Relaxed surfaces of InAs3O9 (R-3m)

Miller indices refer to the conventional cell with roughly a = 8.3 Å, c = 13.7 Å. A slab's termination, or an adsorbate's site, needn't be the most stable one. Unless it was free, the lattice is the bulk crystal's, which may come from another functional.

A (10-11) slab (12 As, 4 In and 36 O atoms), relaxed in r2SCAN+rVV10:
52
Lattice="6.71 0 0 -1.5216 6.5352 0 0 0 25.6935" pbc="T T F"
O 3.071 0.846 7.099
O 5.061 3.353 7.099
O -0.025 5.347 7.334
O 1.806 3.893 7.418
As -0.075 3.586 7.658
As 1.679 5.795 7.658
O 0.361 1.832 7.855
O 3.486 5.769 7.855
In 3.488 2.558 8.294
O -0.156 3.577 9.438
O 1.669 5.876 9.438
O 5.036 1.329 9.526
As 0.141 1.681 9.615
As 3.584 6.017 9.615
O -1.309 6.367 9.669
O 1.978 1.871 9.878
O 3.815 4.184 9.878
In 0.175 5.189 10.839
O 0.12 1.901 11.383
O 3.364 5.988 11.383
As 1.862 2.09 11.727
O 1.734 3.95 11.691
As 3.575 4.248 11.727
O 3.596 2.473 11.872
O 2.127 0.311 12.122
O 5.368 4.393 12.122
O 1.54 2.105 13.572
O 3.487 4.558 13.572
O -1.45 6.479 13.822
As 1.805 0.326 13.966
As 5.28 4.704 13.966
O 0.411 5.001 14.003
O 3.547 0.515 14.31
O 5.491 2.964 14.31
In 1.971 3.763 14.855
O 1.689 0.545 15.816
O 5.04 4.767 15.816
O 3.455 2.584 16.025
As 3.526 0.735 16.079
As 5.272 2.934 16.079
O 5.341 1.087 16.167
O 0.476 3.075 16.256
O 2.302 5.374 16.256
In -1.343 6.393 17.399
O 3.306 0.584 17.839
O 5.369 3.183 17.839
As 0.466 3.156 18.035
As 2.22 5.366 18.035
O 0.339 5.058 18.275
O 2.17 3.604 18.359
O 0.596 1.57 18.595
O 3.794 5.599 18.595

A (11-23) slab (24 As, 8 In and 72 O atoms), relaxed in r2SCAN+rVV10:
104
Lattice="6.71 0 0 -1.5216 13.4896 0 0 0 25.9642" pbc="T T F"
O 0.579 8.002 7.013
O 0.426 0.864 7.237
O 1.895 5.52 7.217
O 3.784 9.887 7.304
O 5.052 2.471 7.352
O 1.71 11.515 7.507
O 1.869 2.821 7.872
As 1.735 7.181 7.906
O 3.485 7.439 7.945
O -1.252 11.726 7.902
As -0.058 2.467 7.965
As 3.314 11.419 8.061
In 0.274 10.074 8.223
In 3.531 1.41 8.309
O 3.545 13.153 8.379
O -0.002 4.153 8.464
As 1.775 4.509 8.684
As -1.261 13.313 8.676
As 3.601 8.966 8.895
O 1.802 8.782 8.989
O 2.056 0.004 9.086
O 3.517 4.431 9.154
O 5.416 8.878 9.198
O 1.453 6.224 9.443
O -0.145 1.622 9.491
O 3.427 10.664 9.6
O 3.84 2.068 10.276
O 0.616 11.046 10.327
O 5.576 6.564 10.423
O -1.363 12.774 10.375
O 1.667 3.773 10.483
O 3.58 8.241 10.593
As 3.487 3.803 10.844
As 0.359 12.783 10.854
As 5.349 8.255 10.964
O 5.33 4.036 11.102
O 2.092 13.114 11.139
O 0.443 8.493 11.224
In 1.968 6.988 11.413
In 0.189 2.522 11.47
O 1.717 0.971 11.674
O 3.475 5.437 11.671
O 5.299 9.889 11.69
As 3.544 1.228 11.932
As 5.313 5.678 11.939
As 0.325 10.206 11.945
O 5.364 1.192 12.306
O 0.437 5.642 12.259
O 3.266 2.923 12.404
O 2.068 10.206 12.363
O 0.05 11.961 12.48
O 5.042 7.419 12.587
O 2.291 7.826 13.377
O 0.574 3.285 13.484
O 5.266 5.039 13.602
O 4.068 12.322 13.56
O 3.491 0.564 13.658
O 0.187 9.603 13.705
As 5.312 0.527 14.032
As 0.298 5.039 14.019
As 2.02 9.567 14.025
O 0.429 0.785 14.29
O 2.035 5.356 14.274
O 3.859 9.809 14.293
In 0.435 12.723 14.494
In 5.366 8.258 14.552
O 0.181 6.752 14.74
O 5.242 2.131 14.825
O 2.003 11.209 14.862
As 1.984 6.99 15
As 0.265 2.462 15.11
As 3.847 11.442 15.121
O 3.754 7.005 15.371
O 1.758 8.681 15.541
O -1.044 11.472 15.481
O 1.986 2.471 15.589
O 0.008 4.2 15.637
O 3.494 13.177 15.688
O 3.907 4.581 16.364
O 2.29 0.134 16.473
O -0.829 9.021 16.521
O 1.918 6.368 16.766
O 3.817 10.814 16.81
O 0.089 1.751 16.878
O 5.532 6.464 16.975
As 3.732 6.28 17.069
As 1.884 1.932 17.288
As -1.152 10.737 17.28
O 0.626 11.092 17.5
O 3.788 2.092 17.585
In 5.324 0.346 17.655
In 0.35 5.171 17.741
As 4.02 3.827 17.904
O 3.849 7.806 18.019
As 0.682 12.778 17.999
O 1.875 3.52 18.062
As 5.599 8.064 18.058
O -1.245 12.425 18.092
O 5.624 3.73 18.458
O 2.282 12.775 18.612
O 1.72 0.892 18.727
O 3.55 5.358 18.66
O 5.439 9.725 18.747
O 0.045 7.243 18.951

A (0001) slab (18 As, 6 In and 54 O atoms), relaxed in r2SCAN+rVV10:
78
Lattice="8.3444 0 0 -4.1722 7.2265 0 0 0 28.441" pbc="T T F"
In 0 0 7.858
O 1.66 0.958 8.336
O 6.685 0.958 8.336
O 4.172 5.31 8.336
O 4.172 0.568 8.532
O 0 2.952 8.536
O 2.578 3.329 8.532
O 5.766 3.329 8.532
O -1.615 5.75 8.536
O 1.615 5.75 8.536
As 2.823 0.005 9.518
As 5.521 0.005 9.518
As 1.416 2.443 9.518
As 6.929 2.443 9.518
As 2.765 4.779 9.518
As 5.58 4.779 9.518
O 2.561 1.479 10.492
O 5.783 1.479 10.492
O 0 1.681 10.51
O 4.172 4.269 10.492
O -2.717 6.386 10.51
O 2.717 6.386 10.51
O -1.515 3.943 10.603
O 1.515 3.943 10.603
O 0 6.567 10.603
In 0 0 11.91
In 0 4.818 11.874
O 0 3.062 13.145
O -1.521 5.696 13.145
O 1.521 5.696 13.145
O 1.547 0.893 13.193
O 6.797 0.893 13.193
O 4.172 5.44 13.193
O 4.172 0.587 13.263
O 2.594 3.32 13.263
O 5.75 3.32 13.263
As -1.383 2.422 14.221
As 1.383 2.422 14.221
As -2.766 4.818 14.221
As 2.766 4.818 14.221
As -1.383 7.213 14.221
As 1.383 7.213 14.221
O 2.625 1.516 15.248
O 5.719 1.516 15.248
O 0 1.822 15.178
O 4.172 4.195 15.248
O -2.594 6.315 15.178
O 2.594 6.315 15.178
O -1.521 3.94 15.296
O 1.521 3.94 15.296
O 0 6.574 15.296
In 4.172 2.409 16.531
In 0 4.818 16.567
O 0 3.068 17.838
O -1.515 5.692 17.838
O 1.515 5.692 17.838
O 4.172 0.728 17.931
O 1.611 0.93 17.949
O 6.733 0.93 17.949
O 2.717 3.249 17.931
O 5.628 3.249 17.931
O 4.172 5.366 17.949
As -1.349 2.404 18.923
As 1.349 2.404 18.923
As -2.765 4.856 18.923
As 2.765 4.856 18.923
As -1.416 7.193 18.923
As 1.416 7.193 18.923
O 0 1.84 19.909
O -1.615 3.885 19.905
O 1.615 3.885 19.905
O -2.578 6.306 19.909
O 2.578 6.306 19.909
O 0 6.683 19.905
O 2.512 1.451 20.106
O 5.832 1.451 20.106
O 4.172 4.325 20.106
In 4.172 2.409 20.583

A (01-12) slab (18 As, 6 In and 54 O atoms), relaxed in r2SCAN+rVV10:
78
Lattice="6.71 0 0 0 8.3444 0 0 0 29.9443" pbc="T T F"
O 1.89 4.172 7.199
O 6.598 2.627 7.893
O 6.598 5.718 7.893
In 5.153 4.172 8.317
As 1.503 2.846 8.378
As 1.503 5.499 8.378
O 3.473 2.672 8.472
O 3.473 5.673 8.472
O 3.762 0 8.713
O 1.651 1.476 9.436
O 1.651 6.868 9.436
O 1.385 4.172 9.606
As 3.449 1.371 9.801
As 3.449 6.974 9.801
O 5.16 1.613 10.26
O 5.16 6.731 10.26
O 5.387 4.172 10.41
O 3.13 0 11.044
O 3.241 2.644 11.234
O 3.241 5.701 11.234
As 5.059 2.784 11.596
As 5.059 5.561 11.596
In 1.76 4.172 11.737
O 0.179 2.633 11.948
O 0.179 5.712 11.948
O 0.351 0 12.197
O 4.79 4.172 12.698
O 5.004 1.545 12.964
O 5.004 6.8 12.964
In 3.471 0 13.206
As 0.11 1.381 13.303
As 0.11 6.963 13.303
O 1.958 1.516 13.586
O 1.958 6.828 13.586
O 2.123 4.172 13.825
O 6.556 0 14.534
O 0.094 2.596 14.612
O 0.094 5.748 14.612
As 1.833 2.748 14.972
As 1.833 5.597 14.972
O 3.573 2.596 15.332
O 3.573 5.748 15.332
O 3.821 0 15.411
O 1.544 4.172 16.119
O 1.709 1.516 16.358
O 1.709 6.828 16.358
As 3.557 1.381 16.641
As 3.557 6.963 16.641
In 0.195 0 16.738
O 5.373 1.545 16.98
O 5.373 6.8 16.98
O 5.587 4.172 17.246
O 3.316 0 17.747
O 3.488 2.633 17.996
O 3.488 5.712 17.996
In 1.906 4.172 18.207
As 5.318 2.784 18.348
As 5.318 5.561 18.348
O 0.426 2.644 18.71
O 0.426 5.701 18.71
O 0.537 0 18.9
O 4.99 4.172 19.534
O 5.217 1.613 19.684
O 5.217 6.731 19.684
As 0.217 1.371 20.143
As 0.217 6.974 20.143
O 2.282 4.172 20.338
O 2.016 1.476 20.508
O 2.016 6.868 20.508
O 6.615 0 21.231
O 0.194 2.672 21.473
O 0.194 5.673 21.473
As 2.164 2.846 21.566
In 5.223 4.172 21.627
As 2.164 5.499 21.566
O 3.779 2.627 22.052
O 3.779 5.718 22.052
O 1.776 4.172 22.745
